Relaxed structures from a DFT study of one Cs atom on free-standing graphene with a divacancy

They can include metastable forms and reference structures, such as a clean host or a free molecule. Learned potentials proposed many of the starting structures, and made any amorphous part.

A slab (C70Cs), relaxed in r2SCAN+rVV10:
71
Lattice="14.7285 0 0 -7.3642 12.7552 0 0 0 14" pbc="T T F"
C 12.976 0.025 5.645
C 1.677 1.47 5.647
C 13.831 1.505 5.645
C 0.432 2.189 5.648
C 6.929 10.568 5.647
C -6.469 11.252 5.644
C 5.685 11.286 5.648
C -5.615 12.732 5.644
C 4.288 0.295 5.672
C 6.743 0.348 5.68
C 9.188 0.391 5.678
C 11.629 0.463 5.666
C 4.229 1.706 5.667
C 6.693 1.772 5.678
C 9.126 1.807 5.681
C 11.519 1.853 5.672
C 2.943 2.313 5.66
C 5.454 2.461 5.671
C 7.905 2.505 5.68
C 10.328 2.541 5.68
C 12.777 2.452 5.666
C 0.529 3.707 5.66
C 2.991 3.779 5.66
C -1.891 3.863 5.673
C 5.467 3.889 5.669
C 7.916 3.933 5.678
C 10.362 3.949 5.681
C -0.64 4.518 5.668
C 1.775 4.482 5.66
C 4.235 4.567 5.663
C 6.697 4.637 5.672
C 11.62 4.603 5.679
C 9.147 4.656 5.681
C -3.073 6.015 5.681
C -0.599 5.956 5.673
C 1.835 5.953 5.663
C 4.288 6.028 5.662
C 6.73 6.076 5.669
C 9.176 6.073 5.679
C -1.815 6.684 5.679
C 0.632 6.681 5.669
C 3.074 6.729 5.662
C 10.434 6.742 5.681
C 5.527 6.804 5.663
C 7.96 6.801 5.672
C -1.786 8.101 5.682
C 0.664 8.12 5.673
C -4.259 8.154 5.68
C 3.127 8.19 5.663
C 8.001 8.239 5.668
C 5.587 8.275 5.66
C -3.001 8.808 5.683
C -0.554 8.824 5.68
C 1.894 8.868 5.669
C 9.253 8.894 5.673
C 4.37 8.977 5.66
C 6.833 9.05 5.66
C -2.967 10.216 5.681
C -5.416 10.305 5.667
C -0.544 10.251 5.681
C 1.907 10.296 5.672
C 4.418 10.444 5.66
C -4.158 10.904 5.674
C -1.764 10.95 5.682
C 0.668 10.985 5.678
C 3.132 11.05 5.667
C -4.268 12.293 5.666
C -1.827 12.366 5.679
C 0.619 12.409 5.68
C 3.073 12.462 5.672
Cs 0.004 0 8.356

A slab (C70Cs, net moment 1 μB), relaxed in r2SCAN+rVV10:
71
Lattice="14.7285 0 0 -7.3642 12.7552 0 0 0 14" pbc="T T F"
C 6.709 10.162 6.242
C 7.967 10.794 6.229
C 5.445 10.892 6.238
C 5.364 12.297 6.226
C 6.719 8.779 6.494
C 4.241 10.209 6.485
C 5.494 8.096 6.644
C 4.262 8.807 6.639
C 3.038 10.961 6.644
C 11.659 0.33 6.667
C 7.971 8.114 6.659
C 9.197 8.834 6.732
C -5.546 10.263 6.675
C 3.049 12.384 6.718
C 7.981 6.707 6.823
C 1.815 10.267 6.804
C 9.202 0.344 6.88
C 9.226 1.761 6.949
C 6.754 6.006 6.9
C 9.212 6.008 6.933
C 5.518 6.706 6.862
C -4.306 8.143 6.894
C 3.046 8.133 6.853
C 1.821 8.853 6.885
C 0.594 10.984 6.913
C 0.607 12.399 6.94
Cs -0.001 0.001 6.988
C 11.704 1.746 6.994
C 7.999 2.472 7.023
C 10.471 2.457 6.999
C 7.994 3.888 7.02
C 6.766 4.598 7.034
C 9.223 4.591 7.003
C 4.297 6.025 7.049
C 3.066 6.736 7.045
C 10.431 6.728 6.958
C -1.861 8.165 7.023
C 0.596 8.159 7.022
C -3.091 8.872 6.953
C -0.632 8.868 7.01
C -3.11 10.298 6.998
C -0.639 10.284 6.987
C -4.342 11.01 6.997
C -1.866 10.996 7.048
C 6.752 0.358 7.056
C 6.766 1.773 7.097
C 10.453 3.884 7.058
C 11.668 4.612 7.124
C -3.069 6.028 7.069
C -1.85 6.748 7.102
C -1.842 12.413 7.114
C 5.547 2.49 7.226
C 5.542 3.904 7.173
C 4.318 4.626 7.226
C -0.62 6.05 7.227
C 1.845 6.054 7.223
C 0.608 6.753 7.168
C 4.311 0.372 7.282
C 12.907 2.491 7.324
C -1.835 3.92 7.286
C -4.299 12.425 7.324
C 4.322 1.794 7.378
C 3.101 3.95 7.428
C -0.61 4.642 7.38
C 1.868 4.662 7.427
C 3.121 2.544 7.551
C 0.641 3.976 7.551
C 1.994 0.454 7.765
C 1.914 1.858 7.774
C -0.606 1.954 7.764
C 0.65 2.588 7.774

A slab (C70), relaxed in r2SCAN+rVV10:
70
Lattice="14.7285 0 0 -7.3642 12.7552 0 0 0 14" pbc="T T F"
C 1.77 0.022 7.025
C 4.291 0.303 6.991
C 6.744 0.349 6.961
C 9.188 0.386 6.967
C 11.63 0.451 7.002
C -0.869 1.546 7.026
C 1.69 1.477 7.035
C 4.233 1.711 7.006
C 6.699 1.772 6.968
C 9.134 1.801 6.958
C 11.532 1.845 6.987
C 0.431 2.204 7.036
C 2.953 2.322 7.03
C 5.462 2.464 6.993
C 7.913 2.502 6.96
C 10.34 2.533 6.964
C 12.788 2.457 7.003
C 0.532 3.72 7.031
C 2.998 3.786 7.04
C -1.886 3.869 6.991
C 5.473 3.887 7.009
C 7.923 3.929 6.968
C 10.372 3.944 6.959
C -0.638 4.523 7.007
C 1.777 4.491 7.04
C 4.237 4.568 7.034
C 6.703 4.634 6.994
C 11.624 4.605 6.968
C 9.154 4.651 6.961
C -3.073 6.017 6.963
C -0.6 5.964 6.994
C 1.835 5.955 7.034
C 4.288 6.028 7.041
C 6.734 6.072 7.009
C 9.179 6.067 6.97
C -1.818 6.69 6.97
C 0.627 6.685 7.009
C 3.073 6.729 7.042
C 10.434 6.74 6.963
C 5.526 6.802 7.034
C 7.961 6.793 6.994
C -1.792 8.106 6.962
C 0.658 8.123 6.995
C -4.262 8.152 6.969
C 3.125 8.188 7.034
C 7.999 8.233 7.007
C 5.584 8.266 7.04
C -3.01 8.813 6.961
C -0.562 8.828 6.969
C 1.888 8.869 7.009
C 9.247 8.888 6.992
C 4.364 8.971 7.04
C 6.829 9.036 7.031
C -2.979 10.223 6.966
C -5.427 10.299 7.003
C -0.552 10.255 6.962
C 1.899 10.293 6.994
C 4.408 10.434 7.031
C 6.93 10.553 7.035
C -4.171 10.912 6.988
C -1.773 10.956 6.96
C 0.662 10.985 6.969
C 3.128 11.046 7.007
C 8.231 11.211 7.025
C 5.672 11.28 7.036
C -4.269 12.305 7.003
C -1.827 12.37 6.968
C 0.617 12.408 6.962
C 3.07 12.454 6.99
C 5.591 12.735 7.026
